Crystal record: Li5AlO4 (P2/m)

This crystal was derived from Li5InO4 (P2/m; itself a constructed crystal) by replacing In by Al.

Method
VASP relaxed the cell in HSE06, with PBE PAW potentials (Li_sv, O, Al), a 520 eV cutoff, Gaussian smearing of 0.02 eV, 25% exact exchange screened at 0.2 1/Å, and energies, forces and stresses corrected to twice the k-points along each axis by r2SCAN's change. That geometry also served for G0W0@r2SCAN (VASP).

Computing times, on virtual CPUs of a shared AMD EPYC server
Method | k-points | One run
HSE06 (VASP) | 3×5×3 | 4.5 min on 6 CPUs
r2SCAN (VASP) | 5×9×5 | 3 min on 1 CPU
TPSS (VASP) | 5×9×5 | 3.9 min on 1 CPU
MS-PBEl (VASP) | 5×9×5 | 3.2 min on 1 CPU
DD-r2SCANH (VASP) | 3×5×3 | 3.3 min on 6 CPUs
G0W0@r2SCAN (VASP) | 3×5×3 | 5.1 min on 8 CPUs
evGW0@r2SCAN (VASP) | 2×4×2 | 5 min on 12 CPUs
G0W0+BSE (VASP) | 5×9×5 | 11 min on 16 CPUs
One run is the wall time to compute the 10-atom cell from scratch, at fixed geometry with those k-points, plus any analysis of its bands, orbitals and charges, which differs between methods. One run of DD-r2SCANH (VASP) leaves out the run for its permittivity. Semilocal runs correct the energies, forces and stresses of HSE06 (VASP) for a coarse k-mesh, and a single run's time leaves them out. The time of a method with +BSE in its name includes its semilocal bands and screening, but not the run whose gap it borrows.

The G0W0@r2SCAN gap is rough, as its basis and k-mesh aren't fully converged. The HSE06 k-mesh is coarse, which can put its gap about 0.05 eV off.

Structure
The crystal is monoclinic (P2/m). Its primitive cell in JSON:
{"lattice_angstrom": [[4.9694, 0.0, -0.0042], [0.0, 3.0137, 0.0], [-0.1972, 0.0, 5.1663]], "species": ["Li", "Li", "Li", "Li", "Li", "O", "O", "O", "O", "Al"], "fractional": [[0.0, 0.0, 0.0], [0.3798, 0.0, 0.6736], [0.6202, 0.0, 0.3264], [0.3358, 0.5, 0.1483], [0.6642, 0.5, 0.8517], [0.2133, 0.0, 0.347], [0.7867, 0.0, 0.653], [0.2358, 0.5, 0.8024], [0.7642, 0.5, 0.1976], [0.0, 0.5, 0.5]]}

Properties
Method | Band gap (eV) | Formation energy (eV/atom) | Volume per atom (Å³)
HSE06 | 7.01 | −2.217 | 7.74
G0W0@r2SCAN | 8.03 | n/a | n/a

In HSE06 the valence edge is mainly O p; the conduction edge is mainly O s, Al s and Li s. The self-consistent evGW0@r2SCAN in the program VASP gives a band gap of 8.42 eV. Local-orbital WC in the program SIESTA disagrees on the band gap, giving 4.83 eV. Excitons were added by the Bethe-Salpeter equation (G0W0+BSE, in VASP), on r2SCAN bands moved rigidly to the gap of G0W0@r2SCAN. In tests, such excitons' binding energies lay 10 to 90% above those of published calculations. The ions are held still. In a polar crystal their screening weakens the real binding, at times severalfold if it is well under 1 eV. The equation's k-mesh and limited bands can put its refractive index 5% off, or 10% near the absorption edge. Too narrow a borrowed gap puts the excitons too low by as much, and an index too high. In G0W0+BSE, the lowest direct exciton's binding energy is 1.00 eV, the lowest bright exciton's energy is 7.04 eV and the mean refractive index at 589 nm is 1.73. The binding energy counts from the smallest direct gap, and that exciton is bright.

Stability
At 0 K, PBEsol in the program VASP finds no imaginary vibration at the zone centre.